Relaxed point defects in Mg2Cu3In3Si4S16 (P-4)

Each is one defect in a periodic cell, named by the atoms that it adds and removes. Nearby atoms may have rearranged, and its site needn't be the most stable one. Unless it was free, the lattice is the bulk crystal's, which may come from another functional.

Cu in place of one S atom (Cu13In12Mg8S63Si16, charge -3), relaxed in r2SCAN:
112
Lattice="11.3162 0 0 0 11.3162 0 0 0 19.4008" pbc="T T T"
Mg 5.627 11.245 0.034
Mg 5.662 5.688 0.077
Mg 2.849 8.467 0.071
Mg 8.464 8.497 0.059
Mg 0.019 11.29 0.063
S 1.378 1.53 1.344
S 7.003 1.454 1.288
S 4.444 4.034 1.348
S 10.143 4.102 1.276
S 1.222 7.15 1.308
S 6.951 7.225 1.414
S 4.375 9.736 1.447
S 10.038 9.75 1.43
Si 0.097 2.84 2.424
Si 5.818 2.796 2.436
Si 11.293 8.396 2.5
Si 5.625 8.413 2.608
S 7.179 4.094 3.343
S 10.031 1.614 3.471
S 4.454 1.577 3.566
S 1.412 4.08 3.552
S 4.335 7.078 3.57
S 9.941 7.197 3.618
S 1.38 9.546 3.598
S 6.968 9.692 3.678
Cu 2.77 2.595 4.614
Cu 8.587 2.941 4.702
Cu 2.786 8.148 4.848
In 11.314 11.241 4.8
Cu 8.464 8.445 4.925
In 0.003 5.62 5.011
In 5.635 11.3 5.147
In 5.406 5.057 5.175
S 7.547 1.376 6.015
S 1.589 1.342 6.077
S 7.196 6.95 6.127
S 3.908 9.712 6.073
S 9.787 9.896 6.219
S 9.659 4.268 6.252
S 1.706 6.754 6.317
Cu 4.058 3.472 6.872
Si 2.913 11.288 7.073
Si 8.618 0.049 7.247
Si 8.4 5.701 7.268
S 4.587 1.26 7.465
Si 2.734 5.189 7.547
S 7.166 10.241 8.33
S 9.937 1.275 8.394
S 9.804 6.87 8.398
S 7.066 4.482 8.453
S 4.105 6.668 8.479
S 1.61 10.334 8.469
S 1.206 4.371 8.749
Cu 5.542 0.295 9.39
In 2.861 8.464 9.587
In 8.481 8.558 9.608
In 8.507 2.873 9.693
Cu 0.008 0.103 9.767
In 3.139 2.756 9.787
Cu 11.139 5.728 9.848
Cu 5.654 5.675 9.855
S 4.479 10.026 10.788
S 6.742 1.578 10.893
S 1.185 7.188 11.009
S 6.88 7.277 11.023
S 10.086 9.903 10.981
S 1.124 1.453 11.205
S 9.961 4.223 11.184
S 4.539 4.558 11.543
Si 5.665 8.732 11.999
Si 11.298 8.546 12.089
Si 11.226 2.805 12.176
Si 5.719 2.943 12.187
S 4.272 7.603 13.141
S 4.319 1.679 13.241
S 9.929 7.353 13.224
S 1.337 9.767 13.206
S 7.057 9.88 13.159
S 9.836 1.62 13.321
S 7.193 3.945 13.344
S 1.289 4.038 13.273
In 5.549 5.662 14.073
In 11.284 0.041 14.515
In 5.658 0.075 14.545
Cu 2.813 2.856 14.547
In 11.289 5.71 14.509
Cu 8.394 8.541 14.501
Cu 2.775 8.602 14.547
Cu 8.53 2.797 14.745
S 4.081 4.395 15.718
S 7.175 6.977 15.677
S 1.614 7.083 15.829
S 9.675 9.953 15.833
S 1.604 1.373 15.864
S 9.741 4.344 15.931
S 4.061 9.976 15.859
S 7.233 1.378 15.983
Si 2.83 0.01 16.947
Si 2.884 5.713 16.868
Si 8.398 5.713 16.869
Si 8.476 11.287 16.979
S 4.143 1.272 18.029
S 1.607 4.405 17.961
S 7.176 4.426 18.043
S 4.14 6.963 18.044
S 9.691 7.008 17.976
S 7.181 9.984 18.041
S 9.785 1.235 18.078
S 1.569 10.033 18.071
Mg 11.293 5.68 19.237
Mg 2.876 2.855 19.356
Mg 8.488 2.855 19.39

Cu in place of one S atom (Cu13In12Mg8S63Si16, charge -2, atomic moments summing to 0.7 μB), relaxed in r2SCAN:
112
Lattice="11.3162 0 0 0 11.3162 0 0 0 19.4008" pbc="T T T"
Mg 8.496 2.842 0.008
Mg 8.48 8.503 0.033
Mg 0.016 11.296 0.03
Mg 5.648 11.254 0.042
Mg 5.669 5.671 0.086
Mg 2.856 8.475 0.068
S 7.01 1.459 1.324
S 10.12 4.1 1.324
S 1.253 7.166 1.345
S 1.356 1.521 1.35
S 4.442 4.02 1.355
S 6.969 7.221 1.394
S 4.393 9.734 1.44
S 10.046 9.76 1.41
Si 0.085 2.826 2.447
Si 5.804 2.79 2.462
Si 11.303 8.426 2.5
Si 5.643 8.406 2.59
S 7.134 4.092 3.414
S 10.022 1.61 3.512
S 4.441 1.563 3.589
S 1.418 4.062 3.562
S 4.351 7.082 3.566
S 9.95 7.219 3.612
S 1.385 9.596 3.593
S 6.998 9.686 3.648
Cu 2.777 2.594 4.651
Cu 8.567 2.925 4.737
Cu 2.822 8.222 4.802
In 0.008 11.259 4.835
Cu 8.461 8.438 4.925
In 0.002 5.624 4.977
In 5.67 11.273 5.1
In 5.351 5.045 5.2
S 1.609 1.36 6.131
S 7.501 1.373 6.058
S 7.174 6.929 6.101
S 3.94 9.753 6.081
S 9.67 4.279 6.245
S 1.737 6.788 6.238
S 9.774 9.901 6.22
Cu 4.002 3.466 7.047
Si 2.927 11.294 7.118
Si 8.397 5.706 7.247
Si 8.599 0.033 7.263
Si 2.728 5.287 7.524
S 4.572 1.24 7.648
S 7.158 10.191 8.331
S 9.922 1.262 8.404
S 7.069 4.469 8.419
S 4.11 6.738 8.441
S 9.778 6.912 8.37
S 1.589 10.3 8.456
S 1.108 4.511 8.664
Cu 5.61 0.184 9.483
In 2.897 2.919 9.589
In 2.838 8.471 9.607
In 8.489 2.865 9.685
In 8.475 8.556 9.654
Cu 0.033 0.101 9.763
Cu 5.642 5.674 9.778
Cu 11.072 5.803 9.866
S 6.773 1.539 10.941
S 4.468 9.945 10.868
S 1.18 7.193 11.024
S 6.883 7.204 11.015
S 10.094 9.921 10.999
S 1.201 1.514 11.116
S 9.962 4.231 11.162
S 4.417 4.371 11.222
Si 5.664 8.619 12.038
Si 11.271 2.846 12.14
Si 5.634 2.92 12.117
Si 11.307 8.564 12.105
S 4.286 1.66 13.219
S 1.325 4.07 13.245
S 4.283 7.417 13.15
S 9.941 7.351 13.22
S 1.365 9.768 13.211
S 7.039 9.802 13.175
S 9.893 1.638 13.262
S 7.063 4.036 13.254
In 5.643 5.723 14.383
In 5.658 0.063 14.514
In 11.308 0.052 14.518
Cu 2.815 2.858 14.534
In 11.307 5.717 14.509
Cu 2.813 8.541 14.514
Cu 8.448 8.545 14.513
Cu 8.486 2.845 14.598
S 4.07 4.358 15.772
S 7.239 7.049 15.797
S 1.623 7.069 15.839
S 4.064 9.966 15.824
S 9.703 9.972 15.831
S 1.622 1.378 15.864
S 7.256 1.392 15.894
S 9.712 4.341 15.857
Si 8.487 0.005 16.945
Si 2.864 5.696 16.906
Si 8.457 5.698 16.917
Si 2.845 11.314 16.937
S 4.157 1.259 18.023
S 9.791 1.269 18.049
S 1.586 4.384 17.987
S 7.2 4.415 18.047
S 9.755 6.983 18.005
S 7.203 10.021 18.023
S 4.137 6.944 18.057
S 1.574 10.026 18.054
Mg 0.005 5.664 19.32
Mg 2.876 2.827 19.367

Cu in place of one Mg atom (Cu13In12Mg7S64Si16, charge -1), relaxed in r2SCAN:
112
Lattice="11.3162 0 0 0 11.3162 0 0 0 19.4008" pbc="T T T"
Cu 0.005 0.003 -0.001
Mg 2.765 2.77 0.037
Mg 11.315 5.66 0.027
Mg 8.552 8.549 0.04
S 1.198 1.461 1.331
S 10.121 9.859 1.33
S 6.939 1.537 1.361
S 4.366 4.103 1.359
S 10.019 4.107 1.378
S 1.299 7.209 1.379
S 6.95 7.215 1.361
S 4.376 9.779 1.363
Si 11.31 2.777 2.431
Si 0.005 8.539 2.43
Si 5.656 2.824 2.453
Si 5.66 8.493 2.456
S 1.357 4.017 3.543
S 9.957 7.301 3.541
S 4.289 1.607 3.562
S 9.929 1.611 3.587
S 7.017 4.043 3.567
S 4.295 7.272 3.563
S 1.388 9.703 3.586
S 7.03 9.71 3.56
In 0 -0.001 4.846
In 11.315 5.659 4.822
Cu 2.818 2.824 4.861
Cu 8.48 2.836 4.88
In 5.655 5.66 4.874
Cu 2.835 8.479 4.882
Cu 8.496 8.492 4.862
In 5.659 11.314 4.872
S 1.61 1.368 6.198
S 7.266 1.374 6.206
S 4.041 4.278 6.191
S 9.708 4.298 6.186
S 1.607 7.016 6.189
S 7.275 7.035 6.191
S 4.051 9.944 6.208
S 9.706 9.948 6.197
Si 2.826 0 7.285
Si 8.489 -0.001 7.283
Si 2.821 5.649 7.277
Si 8.496 5.665 7.277
S 4.198 1.213 8.386
S 9.86 1.216 8.382
S 1.455 4.439 8.386
S 7.124 4.453 8.381
S 4.192 6.862 8.381
S 9.861 6.876 8.387
S 1.455 10.099 8.384
S 7.119 10.103 8.387
Cu 0 0.001 9.698
Cu 5.658 -0.001 9.698
In 2.83 2.829 9.703
In 8.487 2.829 9.698
Cu 0 5.656 9.698
Cu 5.658 5.657 9.698
In 2.83 8.486 9.698
In 8.487 8.487 9.705
S 1.217 1.455 11.019
S 6.879 1.453 11.017
S 4.451 4.195 11.022
S 10.101 4.2 11.016
S 1.214 7.116 11.015
S 6.866 7.119 11.022
S 4.438 9.862 11.018
S 10.098 9.864 11.019
Si -0.001 2.827 12.112
Si 5.667 2.822 12.119
Si -0.001 8.49 12.111
Si 5.651 8.493 12.119
S 4.301 1.61 13.215
S 9.95 1.612 13.204
S 1.372 4.049 13.195
S 7.035 4.039 13.211
S 4.282 7.277 13.211
S 9.945 7.267 13.195
S 1.367 9.704 13.203
S 7.017 9.706 13.214
Cu 2.836 2.835 14.514
Cu 8.493 2.82 14.534
In 5.661 5.66 14.527
In 11.315 5.657 14.529
Cu 2.824 8.497 14.533
Cu 8.481 8.483 14.514
In 0 0 14.553
In 5.659 0 14.578
S 1.611 1.388 15.815
S 4.045 4.298 15.835
S 9.713 4.285 15.843
S 1.604 7.03 15.841
S 7.271 7.024 15.838
S 9.706 9.927 15.816
S 7.3 1.359 15.861
S 4.019 9.957 15.859
Si 2.823 5.661 16.943
Si 8.493 5.657 16.941
Si 2.78 0.007 16.966
Si 8.541 11.311 16.968
S 4.108 1.3 18.02
S 1.538 4.378 18.038
S 7.217 4.367 18.039
S 9.776 6.942 18.038
S 4.1 6.951 18.041
S 7.211 10.017 18.02
S 9.857 1.198 18.07
S 1.463 10.121 18.068
Mg 8.547 2.765 19.362
Mg 5.659 5.659 19.399
Mg 2.769 8.553 19.363
Mg 5.658 11.315 19.37

Cu in place of one Si atom (Cu13In12Mg8S64Si15, charge -3), loosely relaxed in r2SCAN:
112
Lattice="11.3162 0 0 0 11.3162 0 0 0 19.4008" pbc="T T T"
S 1.28 1.544 1.368
S 6.936 1.546 1.371
S 4.383 4.112 1.37
S 10.038 4.113 1.369
S 1.275 7.202 1.37
S 6.944 7.193 1.389
S 4.372 9.781 1.391
S 10.042 9.771 1.369
Si 0.001 2.829 2.475
Si 5.659 2.829 2.48
Si 0 8.487 2.48
Si 5.658 8.487 2.479
S 4.301 1.609 3.577
S 9.96 1.603 3.57
S 7.018 4.05 3.576
S 1.357 4.055 3.57
S 4.293 7.252 3.552
S 9.957 7.267 3.575
S 1.36 9.707 3.575
S 7.025 9.721 3.552
In 5.676 0.007 4.925
Cu 2.825 2.834 4.867
Cu 8.493 2.825 4.866
In 0 5.66 4.933
In 5.642 5.651 4.924
Cu 2.827 8.464 4.854
Cu 8.49 8.51 4.854
In 0.002 11.315 4.933
S 4.05 9.922 6.149
S 1.639 1.361 6.183
S 7.299 1.371 6.199
S 4.02 4.287 6.199
S 9.679 4.296 6.182
S 1.632 7.022 6.195
S 7.269 7.051 6.15
S 9.686 9.952 6.194
Si 8.505 0.015 7.343
Si 2.814 5.643 7.343
Si 8.456 5.675 7.285
Si 2.864 11.298 7.285
S 4.231 1.23 8.295
S 7.09 4.43 8.301
S 9.846 6.923 8.292
S 1.472 10.051 8.289
S 9.863 1.206 8.421
S 1.455 4.451 8.419
S 4.194 6.885 8.39
S 7.124 10.09 8.39
Cu 0.087 0.005 9.679
Cu 5.64 0.024 9.661
Cu 5.676 5.634 9.662
Cu 11.226 5.65 9.674
In 2.805 8.508 9.733
In 8.513 8.468 9.735
In 2.734 2.711 9.802
In 8.585 2.948 9.808
S 1.322 1.285 11.031
S 6.865 1.482 10.961
S 4.452 4.174 10.96
S 10.026 4.346 11.032
S 1.183 7.121 10.976
S 6.864 7.098 11.012
S 4.454 9.877 11.013
S 10.132 9.857 10.979
Cu 0.026 2.814 12.103
Si 5.659 2.829 12.081
Si -0.001 8.486 12.122
Si 5.659 8.487 12.101
S 9.785 1.531 13.179
S 4.29 1.655 13.233
S 7.03 4.002 13.231
S 1.549 4.133 13.175
S 4.271 7.29 13.199
S 9.975 7.275 13.243
S 1.34 9.694 13.245
S 7.048 9.683 13.199
In 11.194 0.1 14.401
In 0.12 5.552 14.396
In 5.676 0.024 14.467
Cu 8.482 2.731 14.544
Cu 2.825 2.91 14.545
In 5.641 5.63 14.467
Cu 2.802 8.475 14.548
Cu 8.515 8.492 14.547
S 1.612 1.365 15.795
S 9.703 4.29 15.791
S 7.252 7.015 15.819
S 4.062 9.958 15.818
S 7.207 1.346 15.927
S 4.109 4.309 15.928
S 1.592 7.049 15.9
S 9.722 9.921 15.901
Si 2.814 0.013 16.871
Si 8.505 5.644 16.868
Si 2.848 5.698 16.924
Si 8.469 11.275 16.926
S 4.099 1.268 18.037
S 9.75 1.255 18.048
S 1.567 4.402 18.048
S 7.221 4.388 18.035
S 9.762 6.929 18.027
S 1.556 10.044 18.029
S 4.129 6.964 18.075
S 7.187 10.009 18.075
Mg 5.647 0.002 19.391
Mg 2.831 2.83 19.379
Mg 8.487 2.828 19.379
Mg 5.672 5.655 19.387
Mg 11.312 5.661 19.374
Mg 2.824 8.504 19.398
Mg 8.493 8.468 19.396
Mg 0.005 11.313 19.375

Cu in place of one Si atom (Cu13In12Mg8S64Si15, charge -2, atomic moments summing to 0.8 μB), relaxed in r2SCAN:
112
Lattice="11.3162 0 0 0 11.3162 0 0 0 19.4008" pbc="T T T"
S 1.281 1.542 1.372
S 6.932 1.543 1.365
S 4.386 4.114 1.364
S 10.037 4.115 1.372
S 1.276 7.204 1.369
S 6.939 7.196 1.377
S 4.378 9.778 1.378
S 10.04 9.768 1.369
Si 0.001 2.829 2.478
Si 5.659 2.829 2.478
Si 0 8.486 2.482
Si 5.658 8.487 2.479
S 4.302 1.61 3.581
S 9.955 1.604 3.572
S 7.018 4.048 3.58
S 1.362 4.053 3.572
S 4.293 7.261 3.568
S 9.955 7.27 3.584
S 1.362 9.703 3.583
S 7.025 9.711 3.568
In 0.001 0 4.922
In 5.675 0.004 4.923
Cu 2.828 2.834 4.876
Cu 8.491 2.824 4.876
In 0.001 5.657 4.923
In 5.644 5.652 4.922
Cu 2.828 8.469 4.879
Cu 8.491 8.504 4.881
S 1.625 1.371 6.194
S 7.287 1.378 6.215
S 4.031 4.279 6.215
S 9.694 4.285 6.195
S 1.627 7.013 6.217
S 7.271 7.035 6.183
S 4.048 9.936 6.181
S 9.692 9.961 6.216
Si 2.85 0 7.296
Si 8.5 0.024 7.348
Si 2.818 5.633 7.348
Si 8.47 5.656 7.298
S 4.209 1.24 8.34
S 7.112 4.417 8.344
S 9.854 6.894 8.333
S 1.466 10.079 8.332
S 9.861 1.225 8.439
S 1.459 4.432 8.439
S 4.198 6.874 8.398
S 7.121 10.099 8.398
Cu 0.095 0.04 9.712
Cu 5.637 0.022 9.673
Cu 5.681 5.635 9.674
Cu 11.223 5.617 9.711
In 2.813 8.501 9.723
In 8.506 8.474 9.723
In 2.752 2.73 9.825
In 8.569 2.925 9.828
S 6.863 1.472 10.981
S 4.456 4.183 10.981
S 1.19 7.12 10.979
S 6.87 7.104 11.016
S 4.448 9.87 11.016
S 10.129 9.855 10.979
S 1.349 1.277 11.106
S 9.98 4.372 11.108
Cu 0.008 2.825 12.101
Si 5.66 2.828 12.091
Si 0.001 8.487 12.109
Si 5.66 8.487 12.101
S 9.773 1.487 13.099
S 1.552 4.17 13.098
S 4.294 1.643 13.227
S 7.024 4.014 13.226
S 4.275 7.284 13.195
S 9.964 7.286 13.227
S 1.353 9.686 13.229
S 7.044 9.689 13.195
In 11.218 0.078 14.379
In 0.1 5.575 14.375
In 5.673 0.013 14.477
Cu 8.521 2.729 14.491
Cu 2.795 2.923 14.493
In 5.644 5.642 14.476
Cu 2.806 8.468 14.542
Cu 8.511 8.502 14.541
S 1.598 1.37 15.767
S 9.718 4.288 15.764
S 7.263 7.016 15.813
S 4.053 9.956 15.813
S 7.242 1.357 15.876
S 4.077 4.299 15.877
S 1.582 7.028 15.866
S 9.734 9.943 15.867
Si 2.803 0.014 16.862
Si 8.513 5.642 16.861
Si 2.83 5.678 16.913
Si 8.487 11.294 16.914
S 4.092 1.275 18.01
S 9.764 1.269 18.037
S 1.553 4.386 18.036
S 7.226 4.381 18.011
S 9.771 6.928 18.011
S 4.117 6.95 18.044
S 1.546 10.044 18.012
S 7.199 10.022 18.045
Mg 5.646 0.003 19.374
Mg 2.83 2.828 19.383
Mg 8.488 2.828 19.384
Mg 5.672 5.654 19.373
Mg 11.314 5.659 19.379
Mg 2.824 8.502 19.387
Mg 8.493 8.471 19.386
Mg 0.004 11.313 19.381

Cu in place of one In atom (Cu13In11Mg8S64Si16, charge -2), relaxed in r2SCAN:
112
Lattice="11.3162 0 0 0 11.3162 0 0 0 19.4008" pbc="T T T"
Mg 2.829 2.827 -0.002
Mg 5.658 5.662 0.006
Mg 2.829 8.486 0.005
Mg 0 11.308 0.005
S 1.278 1.545 1.374
S 6.936 1.544 1.37
S 4.381 4.109 1.374
S 10.039 4.109 1.371
S 1.273 7.198 1.371
S 6.938 7.211 1.381
S 4.385 9.774 1.37
S 10.037 9.761 1.382
Si 0 2.829 2.497
Si 5.658 2.824 2.497
Si -0.001 8.476 2.504
Si 5.659 8.496 2.503
S 4.295 1.604 3.584
S 9.958 1.595 3.578
S 1.363 4.05 3.585
S 7.016 4.058 3.578
S 9.965 7.25 3.601
S 4.294 7.277 3.589
S 1.364 9.695 3.59
S 7.009 9.721 3.601
Cu 2.83 2.828 4.897
Cu 8.486 2.825 4.869
In 5.632 5.652 4.949
Cu 2.829 8.486 4.913
Cu 8.487 8.486 4.882
In 0.026 0.002 4.952
In 5.632 0.003 4.978
In 0.026 5.651 4.978
S 1.607 1.387 6.218
S 7.282 1.386 6.215
S 4.053 4.266 6.217
S 9.691 4.267 6.213
S 1.649 7.008 6.234
S 7.287 7.022 6.21
S 9.688 9.948 6.21
S 4.008 9.963 6.234
Si 8.487 0.01 7.322
Si 8.488 5.643 7.321
Si 2.854 0.071 7.389
Si 2.803 5.582 7.385
S 9.862 1.208 8.413
S 7.112 4.445 8.411
S 4.215 6.861 8.381
S 9.874 6.851 8.395
S 1.441 10.109 8.385
S 7.102 10.118 8.397
S 4.106 1.324 8.46
S 1.557 4.328 8.46
Cu 5.59 0.069 9.644
Cu 0.068 5.58 9.64
Cu 2.835 2.828 9.693
In 8.488 2.826 9.74
Cu 5.596 5.585 9.743
In 2.829 8.486 9.66
In 8.488 8.484 9.687
Cu 0.058 0.065 9.752
S 1.323 1.547 10.934
S 4.337 4.107 10.937
S 6.866 1.44 11.021
S 10.108 4.214 11.021
S 1.213 7.102 10.985
S 6.865 7.105 11
S 4.445 9.867 10.988
S 10.11 9.864 11.002
Si 0.074 2.797 12.008
Si 5.587 2.857 12.01
Si 0.007 8.477 12.065
Si 5.654 8.493 12.066
S 4.271 1.61 13.182
S 9.965 1.645 13.166
S 1.39 4.044 13.181
S 7.013 4.009 13.167
S 4.282 7.287 13.181
S 9.951 7.281 13.19
S 1.38 9.683 13.18
S 7.027 9.689 13.191
In 0.005 0.02 14.419
In 5.654 0.027 14.446
In 0.007 5.627 14.446
In 5.657 5.632 14.421
Cu 2.83 2.828 14.497
Cu 8.49 2.827 14.481
Cu 2.831 8.484 14.515
Cu 8.489 8.485 14.51
S 1.602 1.361 15.814
S 7.275 1.366 15.811
S 4.057 4.294 15.815
S 9.701 4.29 15.812
S 1.599 7.016 15.818
S 7.251 7.011 15.801
S 4.061 9.955 15.817
S 9.726 9.96 15.8
Si 8.498 -0.001 16.889
Si 2.833 5.658 16.897
Si 8.479 5.657 16.891
Si 2.826 11.313 16.895
S 4.107 1.274 18.021
S 9.772 1.271 18.028
S 1.551 4.38 18.022
S 7.203 4.384 18.028
S 4.109 6.935 18.028
S 9.761 6.935 18.015
S 1.551 10.036 18.028
S 7.215 10.037 18.014
Mg 8.487 2.827 19.396
Mg 11.311 5.656 19.39
Mg 8.488 8.486 19.399
Mg 5.663 11.315 19.388

Cu in place of one In atom (Cu13In11Mg8S64Si16, charge -1, atomic moments summing to 0.8 μB), relaxed in r2SCAN:
112
Lattice="11.3162 0 0 0 11.3162 0 0 0 19.4008" pbc="T T T"
Mg 8.487 2.827 -0.002
Mg 2.83 8.485 0
Mg 8.488 8.485 -0.002
S 1.279 1.54 1.377
S 6.935 1.543 1.378
S 4.38 4.114 1.377
S 10.04 4.109 1.378
S 1.279 7.2 1.379
S 6.933 7.207 1.384
S 4.38 9.771 1.379
S 10.042 9.763 1.385
Si 0.003 2.826 2.495
Si 5.656 2.827 2.494
Si 0.003 8.48 2.504
Si 5.655 8.49 2.503
S 4.287 1.611 3.587
S 9.957 1.602 3.588
S 1.373 4.042 3.587
S 7.018 4.051 3.588
S 4.293 7.279 3.611
S 9.961 7.254 3.599
S 1.365 9.691 3.612
S 7.013 9.716 3.599
In 0.019 0.008 4.943
In 5.635 0.003 4.941
Cu 2.829 2.826 4.917
Cu 8.487 2.826 4.886
In 5.639 5.647 4.941
In 0.024 5.65 4.94
Cu 2.83 8.485 4.94
Cu 8.488 8.486 4.884
S 1.603 1.391 6.243
S 7.26 1.384 6.22
S 4.057 4.262 6.24
S 9.713 4.27 6.218
S 7.288 7.021 6.209
S 9.687 9.95 6.21
S 1.639 6.989 6.254
S 4.019 9.981 6.254
Si 8.475 0.006 7.308
Si 8.499 5.648 7.307
Si 2.828 0.053 7.394
Si 2.833 5.601 7.392
S 9.852 1.204 8.398
S 7.123 4.45 8.399
S 4.23 6.885 8.383
S 9.872 6.876 8.384
S 1.427 10.086 8.384
S 7.102 10.095 8.385
S 4.09 1.277 8.543
S 1.571 4.378 8.543
Cu 5.622 0.032 9.649
Cu 0.037 5.623 9.647
Cu 0.028 0.037 9.74
Cu 2.83 2.827 9.695
In 8.487 2.827 9.719
Cu 5.629 5.619 9.738
In 2.832 8.487 9.676
In 8.487 8.485 9.698
S 1.272 1.57 10.856
S 4.388 4.085 10.855
S 6.891 1.423 11.017
S 10.084 4.232 11.016
S 1.209 7.12 10.996
S 6.881 7.097 11.015
S 4.451 9.854 10.999
S 10.095 9.871 11.015
Si 0.052 2.831 12.003
Si 5.607 2.824 12.003
Si 0.006 8.494 12.083
Si 5.654 8.476 12.081
S 9.983 1.639 13.148
S 6.993 4.015 13.148
S 4.266 1.604 13.158
S 1.394 4.05 13.158
S 4.278 7.263 13.177
S 9.953 7.286 13.191
S 1.383 9.706 13.177
S 7.022 9.684 13.19
In 0.005 0.02 14.454
In 5.648 0.018 14.453
Cu 2.829 2.826 14.479
Cu 8.489 2.827 14.455
In 0.012 5.635 14.453
In 5.655 5.634 14.455
Cu 2.831 8.484 14.503
Cu 8.488 8.485 14.508
S 1.61 1.37 15.812
S 7.279 1.364 15.788
S 4.049 4.284 15.812
S 9.698 4.29 15.788
S 1.605 7.017 15.809
S 7.255 7.014 15.801
S 4.056 9.954 15.809
S 9.721 9.957 15.801
Si 2.829 0 16.899
Si 8.493 0.001 16.89
Si 2.829 5.654 16.9
Si 8.483 5.653 16.89
S 4.114 1.276 18.018
S 9.771 1.277 18.017
S 1.544 4.378 18.019
S 7.205 4.377 18.017
S 4.111 6.933 18.019
S 9.764 6.931 18.011
S 1.549 10.037 18.019
S 7.212 10.039 18.011
Mg 2.829 2.827 19.399
Mg 5.661 5.658 19.399
Mg 11.313 5.658 19.397
Mg 5.661 11.312 19.395
Mg 11.315 11.311 19.399

Mg in place of one S atom (Cu12In12Mg9S63Si16, charge +2), loosely relaxed in r2SCAN:
112
Lattice="11.3162 0 0 0 11.3162 0 0 0 19.4008" pbc="T T T"
Mg 0 -0.001 0
Mg 2.85 2.848 0.013
Mg 8.489 2.832 0.001
S 1.308 1.522 1.398
S 6.95 1.513 1.386
S 4.414 4.13 1.405
S 10.062 4.117 1.389
S 1.3 7.206 1.396
S 6.938 7.21 1.4
S 4.37 9.787 1.407
S 10.05 9.774 1.43
Si 0.029 2.826 2.465
Si 5.687 2.816 2.477
Si 0.011 8.468 2.502
Si 5.646 8.489 2.493
S 4.292 1.62 3.59
S 9.963 1.631 3.593
S 1.411 4.032 3.581
S 7.089 4.016 3.579
S 9.958 7.234 3.609
S 4.285 7.261 3.622
S 7.018 9.692 3.618
S 1.378 9.613 3.706
In 5.699 5.636 4.827
In 11.284 11.29 4.846
In 5.64 -0.001 4.882
Cu 2.836 2.839 4.923
Cu 8.53 2.818 4.926
In 0.082 5.667 4.854
Cu 8.511 8.491 4.884
Cu 2.786 8.334 5.024
S 7.268 1.38 6.217
S 4.181 4.192 6.204
S 7.346 6.957 6.166
S 9.703 9.941 6.229
S 3.943 10.011 6.18
S 1.5 1.476 6.317
S 9.829 4.233 6.338
S 1.648 6.798 6.426
Si 8.406 11.257 7.265
Si 2.827 0.049 7.369
Si 2.977 5.428 7.439
Si 8.512 5.673 7.371
Mg 11.282 2.835 7.987
S 4.204 1.277 8.377
S 7.112 4.476 8.424
S 4.257 6.831 8.423
S 9.83 7.029 8.359
S 1.445 10.087 8.364
S 7.027 10.075 8.363
S 9.687 1.08 8.599
In 2.901 3.273 9.329
Cu 5.612 0.026 9.7
In 2.857 8.483 9.684
Cu 0.135 0.014 9.757
In 8.29 2.846 9.843
Cu 5.719 5.72 9.777
In 8.448 8.603 9.783
Cu 10.94 6.108 10.017
S 10.495 3.971 10.345
S 1.48 1.57 10.764
S 4.457 4.263 11.02
S 4.434 9.866 11.009
S 6.793 1.412 11.096
S 1.268 7.141 11.081
S 6.921 7.154 11.084
S 10.151 9.913 11.052
Si 0.208 2.82 11.936
Si 5.577 2.839 12.141
Si 5.653 8.517 12.142
Si 0.036 8.535 12.155
S 10.044 1.719 13
S 1.419 4.122 13.087
S 4.226 1.625 13.224
S 7.023 4.047 13.152
S 4.281 7.293 13.207
S 9.967 7.279 13.175
S 7.022 9.744 13.21
S 1.404 9.762 13.215
Cu 8.553 2.858 14.421
In 5.654 0.046 14.54
In 11.313 0.08 14.484
Cu 2.779 2.882 14.503
In 0.025 5.662 14.514
In 5.672 5.68 14.514
Cu 2.845 8.522 14.537
Cu 8.503 8.508 14.492
S 1.583 1.426 15.836
S 7.332 1.409 15.763
S 4.049 4.305 15.802
S 9.729 4.291 15.798
S 1.617 7.045 15.82
S 7.297 7.039 15.804
S 4.05 9.986 15.839
S 9.724 9.991 15.77
Si 2.816 0.039 16.917
Si 8.508 0.029 16.896
Si 2.845 5.676 16.914
Si 8.505 5.665 16.906
S 4.121 1.31 18.011
S 9.788 1.293 18.024
S 1.565 4.396 18.028
S 7.217 4.382 18.005
S 4.133 6.96 18.011
S 9.782 6.954 18.015
S 1.537 10.054 18.009
S 7.218 10.056 17.989
Mg 0.012 5.674 19.388
Mg 5.675 5.669 19.384
Mg 2.837 8.508 19.385
Mg 8.488 8.506 19.399
Mg 5.652 11.311 19.377
